Relaxed crystal structures

Sc2SnC (P63/mmc), relaxed in r2SCAN+rVV10:
{"group": "P6_3/mmc", "cell": {"a": 3.369, "c": 14.716}, "sites": [["Sc", "4f", "1/3", "2/3", 0.5822], ["Sn", "2c", "1/3", "2/3", 0.25], ["C", "2a", 0, 0, 0]]}

Y2CI (P63/mmc), relaxed in r2SCAN+rVV10:
{"group": "P6_3/mmc", "cell": {"a": 3.766, "c": 14.598}, "sites": [["Y", "4f", "1/3", "2/3", 0.5859], ["I", "2c", "1/3", "2/3", 0.25], ["C", "2a", 0, 0, 0]]}

Zr2CS (P63/mmc), relaxed in r2SCAN+rVV10:
{"group": "P6_3/mmc", "cell": {"a": 3.421, "c": 12.164}, "sites": [["Zr", "4f", "1/3", "2/3", 0.6005], ["S", "2c", "1/3", "2/3", 0.25], ["C", "2a", 0, 0, 0]]}

Li2NiC (P6/mmm), relaxed in r2SCAN+rVV10:
{"group": "P6/mmm", "cell": {"a": 3.927, "c": 3.504}, "sites": [["Li", "2c", "1/3", "2/3", 0], ["Ni", "1b", 0, 0, 0.5], ["C", "1a", 0, 0, 0]]}

Na2IrC (P-3m1), relaxed in r2SCAN+rVV10:
{"group": "P-3m1", "cell": {"a": 4.693, "c": 3.807}, "sites": [["Na", "2d", "1/3", "2/3", 0.1876], ["Ir", "1b", 0, 0, 0.5], ["C", "1a", 0, 0, 0]]}

Li2IrC (P6/mmm), relaxed in r2SCAN+rVV10:
{"group": "P6/mmm", "cell": {"a": 3.861, "c": 3.783}, "sites": [["Li", "2c", "1/3", "2/3", 0], ["Ir", "1b", 0, 0, 0.5], ["C", "1a", 0, 0, 0]]}

Li2BC (R3m), relaxed in r2SCAN+rVV10:
{"group": "R3m", "cell": {"a": 2.757, "c": 18.114}, "sites": [["Li", "3a", 0, 0, 0.0973], ["Li", "3a", 0, 0, 0.9135], ["B", "3a", 0, 0, 0.3388], ["C", "3a", 0, 0, 0.6721]]}

Li2BC (R3m), relaxed in PBE:
{"group": "R3m", "cell": {"a": 2.766, "c": 18.102}, "sites": [["Li", "3a", 0, 0, 0.0925], ["Li", "3a", 0, 0, 0.9083], ["B", "3a", 0, 0, 0.3338], ["C", "3a", 0, 0, 0.6671]]}

Li2BC (R-3m), relaxed in r2SCAN+rVV10:
{"group": "R-3m", "cell": {"a": 2.757, "c": 36.376}, "sites": [["Li", "3a", 0, 0, 0], ["Li", "3b", 0, 0, 0.5], ["Li", "6c", 0, 0, 0.0931], ["B", "6c", 0, 0, 0.3813], ["C", "6c", 0, 0, 0.7147]]}

Li2BC (P63/mmc), relaxed in r2SCAN+rVV10:
{"group": "P6_3/mmc", "cell": {"a": 2.756, "c": 12.09}, "sites": [["Li", "4f", "1/3", "2/3", 0.1118], ["B", "2d", "1/3", "2/3", 0.75], ["C", "2b", 0, 0, 0.25]]}

ThB2C (R-3m), relaxed in r2SCAN+rVV10:
{"group": "R-3m", "cell": {"a": 6.69, "c": 11.456}, "sites": [["Th", "3a", 0, 0, 0], ["Th", "6c", 0, 0, 0.3157], ["B", "18g", 0.2765, 0, 0.5], ["C", "9d", 0.5, 0, 0.5]]}

Na2CN (R3m), relaxed in r2SCAN+rVV10:
{"group": "R3m", "cell": {"a": 3.631, "c": 22.603}, "sites": [["Na", "3a", 0, 0, 0.248], ["Na", "3a", 0, 0, 0.7671], ["C", "3a", 0, 0, 0.0243], ["N", "3a", 0, 0, 0.9727]]}

Mo2BC (Cmcm), relaxed in r2SCAN+rVV10:
{"group": "Cmcm", "cell": {"a": 3.091, "b": 17.386, "c": 3.062}, "sites": [["Mo", "4c", 0, 0.0718, 0.25], ["Mo", "4c", 0, 0.3155, 0.25], ["B", "4c", 0, 0.4714, 0.25], ["C", "4c", 0, 0.1915, 0.25]]}

Li2BC (P-6m2), relaxed in r2SCAN+rVV10:
{"group": "P-6m2", "cell": {"a": 2.758, "c": 12.11}, "sites": [["Li", "1a", 0, 0, 0], ["Li", "2g", 0, 0, 0.2791], ["Li", "1d", "1/3", "2/3", 0.5], ["B", "2h", "1/3", "2/3", 0.1438], ["C", "2i", "2/3", "1/3", 0.1451]]}

Mg2BC (P63/mmc), relaxed in r2SCAN+rVV10:
{"group": "P6_3/mmc", "cell": {"a": 2.89, "c": 12.666}, "sites": [["Mg", "4f", "1/3", "2/3", 0.1009], ["B", "2d", "1/3", "2/3", 0.75], ["C", "2b", 0, 0, 0.25]]}
